Relaxed structures: amorphous La60Si33Te7 oxide

A learned potential made each cell by melting and quenching, and DFT then relaxed it at 0 K.

A cell of the glass, with its volume free (La22O63Si12Te3), relaxed in r2SCAN+rVV10:
100
Lattice="11.5034 0 0 0 11.5034 0 0 0 11.5034" pbc="T T T"
Si 11.442 9.216 0.106
La 10.687 3.531 0.26
O 9.974 5.807 0.28
Si 0.681 0.424 0.498
O 5.777 5.036 0.475
O 11.003 10.792 0.531
La 5.702 2.684 0.646
La 5.399 8.121 0.697
O 1.128 5.051 0.798
O 3.348 6.464 0.899
O 4.837 10.683 1.033
O 3.391 3.647 1.125
O 0.563 1.859 1.211
O 1.94 11.208 1.242
Si 2.658 5.089 1.38
La 7.94 5.478 1.378
O 0.53 8.414 1.401
O 7.544 9.499 1.732
O 7.312 3.322 2.444
La 11.265 6.381 2.423
O 9.48 1.534 2.486
O 9.753 4.187 2.592
O 6.748 7.204 2.591
O 5.04 1.507 2.669
La 2.492 1.872 2.708
O 9.324 7.692 2.852
Si 7.85 8.404 2.867
Te 5.038 10.953 2.895
Si 8.805 2.889 3
O 2.34 5.125 3.039
O 4.283 8.892 2.968
La 1.904 9.378 3.169
O 3.297 11.292 3.557
O 4.981 5.18 3.744
Si 3.461 4.97 4.245
O 0.652 7.631 4.197
O 0.967 1.744 4.327
O 7.59 8.941 4.367
La 5.961 3.1 4.497
O 8.525 2.589 4.604
La 10.364 0.91 4.704
La 5.349 7.607 4.683
O 3.392 3.419 4.788
O 0.267 10.382 4.805
La 9.911 8.725 5.212
O 7.563 4.995 5.275
O 3.223 6.082 5.396
O 10.031 6.505 5.987
O 2.533 9.847 6.021
O 5.019 9.463 6.111
O 4.065 0.64 6.296
La 1.922 2.155 6.343
Te 7.982 6.529 6.293
Si 0.961 10.202 6.313
O 9.262 10.825 6.438
La 1.107 6.79 6.452
O 10.65 2.175 6.641
Si 3.94 10.557 6.634
O 6.26 2.827 6.725
La 8.672 3.444 6.847
O 5.885 6.692 6.921
O 0.196 8.935 6.954
O 0.929 0.068 7.149
O 1.377 4.417 7.175
La 4.245 5.2 7.748
O 8.324 8.607 7.725
Si 8.418 10.261 7.742
O 8.341 5.603 7.889
O 6.919 10.876 7.937
O 2.872 6.987 8.018
La 5.677 1.357 8.317
O 4.036 10.529 8.295
O 3.008 2.278 8.536
La 5.668 8.622 8.525
La 10.74 0.902 8.637
O 8.346 2.175 8.748
Si 0.918 4.595 8.729
O 0.172 6.022 8.938
O 9.295 10.667 9.066
O 0.133 3.321 9.374
O 5.712 3.896 9.589
O 2.388 4.661 9.566
O 4.956 6.372 9.733
La 9.424 6.939 9.673
Te 2.495 2.618 10.304
La 2.311 7.087 10.263
O 1.136 0.712 10.416
Si 8.285 2.102 10.372
Si 6.012 5.304 10.371
O 7.434 6.115 10.49
O 3.963 8.686 10.504
O 6.811 9.03 10.504
O 1.119 9.232 10.501
La 3.181 10.722 10.574
O 7 1.146 10.73
O 9.703 1.414 10.805
O 4.041 1.559 10.761
O 10.012 8.669 11.113
O 8.207 3.457 11.257
La 8.336 10.525 11.289

A cell of the glass, with its volume free (La22O61Si12Te2), relaxed in r2SCAN+rVV10:
97
Lattice="11.4124 0 0 0 11.4124 0 0 0 11.4124" pbc="T T T"
O 6.095 2.366 0.087
Si 3.581 5.867 0.14
O 11.399 5.833 0.219
La 6.943 4.827 0.497
O 3.069 0.821 0.571
O 3.976 7.457 0.614
O 6.49 7.369 0.676
Si 7.33 1.631 0.827
O 9.367 8.005 0.805
La 0.764 11.169 1.036
La 7.763 9.814 1.153
La 10.276 4.209 1.337
O 8.235 2.849 1.49
O 2.891 5.289 1.456
La 1.253 7.205 1.564
O 11.371 2.092 1.687
La 2.228 2.947 1.711
O 6.921 0.658 2.103
O 8.642 5.805 2.075
O 10.056 10.738 2.164
Si 9.242 7.303 2.288
La 4.39 11.401 2.368
O 5.801 9.474 2.667
O 4.349 2.413 2.81
O 0.713 4.813 2.836
O 5.754 4.796 2.795
O 1.42 9.481 2.763
La 5.152 7.151 2.878
O 10.747 7.325 2.937
O 2.122 0.731 2.99
La 9.466 1.311 3.179
O 8.4 8.363 3.213
O 2.902 7.537 3.535
Te 5.742 3.177 3.782
Si 2.433 9.028 4.001
O 10.254 3.479 4.189
Si 0.348 4.108 4.222
La 10.646 9.384 4.177
O 1.426 2.818 4.308
O 3.662 10.02 4.341
Si 1.401 1.127 4.375
O 11.32 0.544 4.461
La 6.48 10.013 4.784
O 5.929 7.647 4.912
O 8.85 10.654 5.105
O 5.553 0.65 5.186
O 1.471 9 5.338
O 4.815 3.613 5.358
O 8.421 1.739 5.593
O 2.24 0.926 5.738
O 0.567 4.785 5.68
O 10.317 7.515 6.096
Si 8.845 0.317 6.319
Si 5.246 7.566 6.379
Te 8.595 6.884 6.543
La 10.117 3.073 6.64
O 3.738 7.054 6.576
La 2.652 3.179 6.714
La 1.373 7.01 6.692
O 5.277 9.17 6.815
La 6.17 1.884 6.977
La 3.177 10.628 6.97
O 10.179 0.684 7.157
O 6.227 6.58 7.211
O 7.72 11.316 7.436
O 2.279 5.094 7.812
O 8.315 8.217 7.796
O 9.254 5.52 7.923
O 8.283 3.096 8.164
O 4.536 3.177 8.179
O 0.343 2.855 8.349
O 5.015 0.261 8.401
O 1.996 9.228 8.388
O 2.343 1.198 8.567
La 4.625 5.574 8.639
La 6.343 9.739 8.862
Si 8.399 4.475 9.019
O 0.381 7.308 8.994
La 9.554 0.062 9.426
Si 1.147 1.887 9.433
O 10.872 9.594 9.438
O 7.012 5.106 9.497
Si 0.916 8.822 9.526
La 0.724 5.015 9.63
O 5.258 7.724 9.685
La 9.494 7.678 9.962
La 4.216 1.707 10.094
O 8.248 9.578 10.188
O 0.199 0.872 10.253
O 9.367 4.46 10.326
O 2.66 6.099 10.281
O 1.864 2.958 10.495
O 4.806 4.952 11.076
O 1.282 8.927 11.115
Si 5.301 8.132 11.24
O 8.211 0.689 11.268
O 5.482 9.748 11.298

A cell of the glass, with its volume free (La22O63Si12Te3), relaxed in r2SCAN+rVV10:
100
Lattice="11.5837 0 0 0 11.5837 0 0 0 11.5837" pbc="T T T"
La 10.655 7.823 0.044
La 5.579 7.118 0.083
La 3.833 2.256 0.215
O 2.995 9.691 0.383
O 10.735 10.151 0.716
O 3.402 7.094 0.762
La 1.595 5.157 1.005
O 5.255 10.746 0.963
O 9.554 2.218 1.233
O 2.138 0.918 1.448
Si 2.778 8.434 1.446
O 7.752 11.268 1.496
O 3.556 4.054 1.569
O 6.334 5.664 1.754
O 6.643 8.611 1.754
O 1.242 8.348 1.889
Si 6.577 10.236 1.866
O 10.986 6.09 1.982
O 4.814 1.717 2.334
O 0.763 3.177 2.299
Te 8.074 5.937 2.338
La 7.048 2.12 2.433
Si 1.29 1.68 2.594
O 3.671 8.742 2.823
O 8.379 4.201 2.892
La 11.182 10.115 2.875
La 3.752 11.354 3.109
O 11.567 0.872 3.206
O 6.15 10.559 3.428
Si 11.497 6.242 3.505
La 10.291 2.898 3.581
O 1.491 5.861 3.737
La 3.875 3.537 3.771
O 2.29 1.716 3.919
O 7.63 6.515 4.101
O 11.351 7.779 4.121
O 9.283 9.809 4.17
O 1.626 10.404 4.217
O 8.371 1.748 4.311
O 6.045 3.559 4.263
La 5.798 8.23 4.264
O 10.574 5.272 4.474
La 2.119 8.218 4.656
O 4.535 0.657 5.179
La 7.912 11.204 5.3
La 9.325 7.824 5.422
La 1.056 0.521 5.712
O 4.557 6.749 5.741
La 7.419 4.286 5.755
O 4.015 9.667 5.767
O 11.362 2.575 5.855
O 7.049 8.967 5.896
O 3.119 4.401 6.001
La 0.643 4.655 6.215
Si 4.135 11.225 6.332
O 10.175 0.107 6.399
Si 3.504 5.842 6.576
O 2.133 6.745 6.637
O 8.23 6.445 7.052
O 10.829 6.396 7.132
O 2.878 0.059 7.242
O 0.499 10.177 7.241
O 9.507 9.289 7.288
O 7.571 1.332 7.372
O 5.475 11.002 7.378
Si 10.521 10.514 7.511
O 9.316 4.202 7.676
O 6.128 4.472 7.663
La 10.121 2.005 7.934
Si 9.489 5.814 7.91
La 4.516 8.597 7.985
O 3.952 5.847 8.201
Te 6.273 0.703 8.569
O 0.616 4.237 8.558
Si 5.482 5.466 8.717
La 0.944 7.128 8.844
La 8.008 8.414 8.867
O 2.641 8.844 8.853
O 10.334 11.266 8.946
O 6.065 6.95 9.067
O 0.574 1.721 9.3
O 9.464 6.503 9.379
O 7.278 10.984 9.382
La 1.412 10.741 9.489
Si 0.805 3.251 9.835
O 0.053 8.928 9.865
O 8.996 2.121 10.236
Te 7.23 3.47 10.188
O 5.605 4.782 10.253
O 3.882 -0.001 10.386
O 5.14 9.146 10.407
O 2.129 3.503 10.719
O 0.723 6.394 10.915
O 8.577 8.871 10.909
O 11.132 3.555 10.958
Si 4.356 10.302 11.232
La 9.133 11.166 11.161
O 6.385 2.411 11.448
O 8.499 4.273 11.424
Si 9.695 3.027 11.455

A cell of the glass, with its volume free (La22O63Si13Te2), relaxed in r2SCAN+rVV10:
100
Lattice="11.4577 0 0 0 11.4577 0 0 0 11.4577" pbc="T T T"
O 7.405 4.224 0.059
O 3.454 7.027 0.125
O 9.758 10.947 0.082
La 10.463 8.304 0.449
La 2.551 11.45 0.466
La 5.106 2.99 0.617
Si 8.37 3.053 0.694
O 0.263 1.001 0.861
O 2.409 9.238 1.068
Si 7.513 8.784 1.359
O 7.174 10.38 1.377
Si 10.605 11.363 1.455
O 7.352 2.101 1.578
O 9.471 3.691 1.705
O 1.965 4.12 1.677
O 3.966 1.328 1.805
O 5.28 5.115 1.763
O 6.105 8.025 1.796
O 11.364 10.004 1.886
O 0.364 7.081 1.983
O 8.737 8.375 2.336
La 0.133 2.918 2.401
O 9.797 0.596 2.689
O 2.328 11.354 2.991
La 7.429 0.356 3.305
Si 3.489 0.979 3.323
La 3.573 4.769 3.317
Si 5.646 8.245 3.346
La 7.29 4.315 3.355
La 1.785 9.184 3.361
O 5.324 3.203 3.467
Si 0.512 6.623 3.491
O 4.156 8.731 3.583
O 11.446 5.102 3.737
O 2.61 2.237 4.031
O 2.076 6.607 3.996
O 5.933 6.762 4.043
O 6.629 9.322 4.093
O 4.768 0.422 4.172
O 11.275 7.68 4.529
O 7.727 2.192 4.669
O 10.403 3.185 4.736
O 9.017 5.593 4.703
Si 10.372 4.776 4.946
La 8.849 8.162 4.905
La 5.553 2.435 5.63
O 6.222 4.88 5.724
Si 5.891 6.457 5.701
O 2.474 9.349 5.719
La 4.736 9.949 5.723
O 3.495 3.898 5.868
O 8.4 10.86 5.897
La 9.848 1.356 5.996
O 0.657 0.855 6.118
Te 2.118 2.492 6.064
O 4.422 6.839 6.301
O 6.998 7.458 6.345
O 11.164 5.234 6.361
O 3.343 1.095 6.474
La 1.897 7.054 6.49
O 6.111 0.262 6.828
O 9.506 8.445 7.072
Si 7.612 11.234 7.305
La 1.614 10.649 7.452
O 0.598 8.501 7.76
O 5.681 3.012 7.915
O 10.292 2.983 7.932
O 8.403 1.052 8.022
O 4.073 10.169 8.041
La 4.357 4.978 8.093
Te 10.929 4.732 8.241
Si 10.558 8.979 8.195
O 2.654 2.812 8.292
O 10.721 10.626 8.277
O 2.219 5.816 8.387
O 9.238 5.425 8.51
O 7.413 10.137 8.494
La 4.649 1.122 8.731
La 7.739 7.661 8.673
La 7.585 3.551 9.092
O 6.519 5.636 9.101
O 1.526 0.675 9.471
O 5.346 8.194 9.507
Si 4.411 9.486 9.498
O 9.977 8.377 9.577
Si 2.002 2.249 9.667
La 10.602 1.054 9.768
O 2.862 9.201 10.031
O 0.739 3.108 10.188
O 6.25 1.764 10.295
O 4.915 10.74 10.44
O 4.182 4.643 10.494
O 3.234 2.03 10.707
La 7.367 11.269 10.702
O 8.979 2.248 10.869
La 2.004 5.244 10.94
O 1.021 7.518 10.876
La 5.7 6.365 11.297
Si 2.418 8.214 11.282
O 7.808 8.25 11.311

A cell of the glass, with its volume free (La22O63Si12Te3), relaxed in r2SCAN+rVV10:
100
Lattice="11.5443 0 0 0 11.5443 0 0 0 11.5443" pbc="T T T"
O 3.353 8.014 0.048
La 2.151 5.958 0.091
O 7.091 5.02 0.319
O 3.023 3.674 0.384
La 10.005 8.478 0.525
La 5.248 0.553 0.605
O 0.376 0.831 0.823
O 3.282 10.408 0.851
O 9.391 6.129 1.103
O 0.449 7.335 1.13
O 5.996 8.834 1.153
O 7.271 2.042 1.4
La 0.482 3.017 1.512
La 5.292 4.256 1.909
O 3.81 6.037 2.105
O 10.958 9.851 2.241
O 4.484 1.87 2.404
O 9.655 2.994 2.419
La 3.951 8.326 2.444
O 8.391 8.908 2.414
Si 6.878 9.432 2.392
La 1.319 11.015 2.384
O 6.724 11.067 2.38
Te 8.537 1.445 2.631
Si 0.459 6.933 2.709
O 0.699 5.305 2.889
O 1.848 1.761 3.067
La 9.217 5.31 3.295
O 1.716 7.726 3.369
Si 3.349 2.09 3.548
O 6.992 4.593 3.476
O 10.614 7.264 3.527
O 6.094 9.031 3.797
O 3.213 10.235 3.876
O 3.495 3.615 4.136
O 7.503 1.788 4.151
La 9.923 9.46 4.196
La 2.746 5.879 4.575
O 5.139 5.985 4.715
La 5.854 11.488 4.724
O 3.767 1.179 4.838
O 0.046 11.124 4.762
Si 6.522 5.17 4.927
O 9.414 3.923 5.242
O 3.632 8.03 5.205
O 7.62 6.295 5.396
Si 3.221 9.585 5.357
O 8.738 11.308 5.667
O 6.282 4.003 6.05
La 5.91 7.943 6.012
Te 11.111 4.098 6.123
O 1.838 9.844 6.238
Te 0.927 0.063 6.346
O 4.415 10.173 6.278
La 8.14 2.237 6.543
La 4.075 2.75 6.468
O 5.897 1.249 6.703
O 1.541 6.628 6.662
O 9.227 8.913 6.795
O 6.824 10.011 6.752
Si 8.417 10.325 6.919
O 10.741 2.496 7.05
O 3.725 5.234 7.187
O 1.448 4.062 7.453
O 10.408 5.254 7.454
Si 2.18 5.522 7.684
O 3.148 0.99 7.802
O 0.034 10.848 7.788
O 6.464 6.97 8.264
O 8.577 11.183 8.344
La 5.82 4.842 8.363
La 8.972 7.022 8.376
La 0.97 8.413 8.382
La 5.217 11.149 8.36
O 7.354 3.209 8.505
O 1.906 6.144 9.169
Si 2.862 1.583 9.295
O 3.644 3.092 9.261
La 11.287 3.808 9.386
O 10.684 7.999 9.478
O 1.316 1.811 9.615
O 6.936 9.563 9.577
O 4.113 9.555 9.791
Si 7.958 10.778 9.864
O 9.098 5.001 10.144
La 11.271 0.159 10.272
O 6.972 0.473 10.302
O 3.777 0.696 10.28
O 10.042 2.078 10.263
O 4.53 5.253 10.444
O 1.503 9.708 10.422
La 5.727 7.808 10.534
La 7.918 2.792 10.692
Si 4.112 3.691 10.74
O 8.08 7.294 10.749
O 9.19 10.5 10.863
Si 3.008 9.531 11.016
O 5.406 2.863 11.251
O 0.403 4.472 11.387
Si 8.42 5.82 11.395

A cell of the glass, with its volume free (La22O63Si12Te3), relaxed in r2SCAN+rVV10:
100
Lattice="11.5465 0 0 0 11.5465 0 0 0 11.5465" pbc="T T T"
La 3.213 4.087 0.029
Si 6.227 3.243 0.085
O 7.223 4.598 0.217
O 8.933 6.449 0.166
Si 8.846 4.877 0.533
O 11.043 8.793 0.763
La 4.392 10.015 0.768
O 6.194 8.014 0.935
O 1.686 11.222 0.971
O 8.179 9.7 1.067
La 11.44 3.128 1.155
O 0.701 6.124 1.192
O 2.294 2.214 1.336
La 10.537 10.903 1.313
O 5.329 3.441 1.434
O 2.885 8.401 1.793
Si 7.047 8.911 1.997
Si 2.31 0.787 2.113
O 9.375 4.717 2.057
O 3.16 5.399 2.065
O 9.864 1.446 2.178
La 10.16 7.268 2.187
La 5.43 6.068 2.293
Si 1.623 5.677 2.463
O 3.751 0.248 2.629
O 5.998 9.946 2.657
O 0.942 4.343 3.012
O 7.838 7.943 3.018
O 1.143 0.871 3.249
Si 2.775 8.078 3.381
La 5.749 2.498 3.613
O 1.553 6.922 3.574
O 10.613 9.367 3.553
Si 9.596 1.648 3.764
O 6.56 4.798 3.755
O 8.09 2.243 4.046
O 4.162 7.435 3.978
O 10.58 2.825 4.317
O 2.363 9.352 4.281
La 8.796 4.579 4.508
O 9.933 6.672 4.546
O 9.751 0.298 4.686
La 4.667 10.528 4.714
La 0.508 10.745 4.848
La 1.377 2.976 4.862
O 6.012 0.698 5.003
O 3.958 3.273 5.063
La 8.875 8.779 5.061
O 6.506 8.806 5.669
O 2.722 0.236 5.877
La 0.331 6.899 5.949
O 1.049 4.827 6.001
La 8.018 1.009 6.432
La 4.423 6.808 6.434
Si 4.461 3.476 6.595
O 6.048 3.868 6.628
O 8.588 3.609 6.653
O 0.289 9.648 6.87
O 2.384 7.375 6.976
O 4.494 9.298 7.039
O 8.344 10.133 6.967
Si 2.86 1.144 7.216
O 1.671 2.248 7.24
O 3.681 4.665 7.342
O 9.604 7.697 7.291
O 4.276 2.037 7.382
Te 6.473 9.432 7.502
Si 7.356 3.834 7.68
O 6.179 11.285 7.691
O 11.014 5.487 7.987
O 9.726 0.725 8.148
La 2.382 9.453 8.057
La 1.514 4.405 8.396
O 2.997 0.192 8.51
O 7.253 2.398 8.485
O 7.454 5.159 8.585
La 10.173 10.09 8.582
O 4.955 6.987 8.796
Te 9.923 6.698 8.855
O 11.335 7.842 9.379
La 5.37 0.989 9.547
O 2.536 6.086 9.939
La 9.169 1.842 10.031
Si 3.923 6.933 10.048
O 8.179 8.799 9.986
O 1.031 10.373 10.032
La 6.922 6.715 10.276
O 5.128 3.297 10.418
O 3.474 8.498 10.368
O 1.244 3.593 10.602
Te 1.668 0.529 10.668
O 9.076 11.103 10.723
O 6.349 10.584 10.818
O 3.679 0.223 11.012
Si 7.865 10.041 10.989
O 9.727 3.893 11.149
O 11.296 1.09 11.339
O 4.753 6.186 11.256
La 1.265 7.975 11.313
O 7.102 1.923 11.387
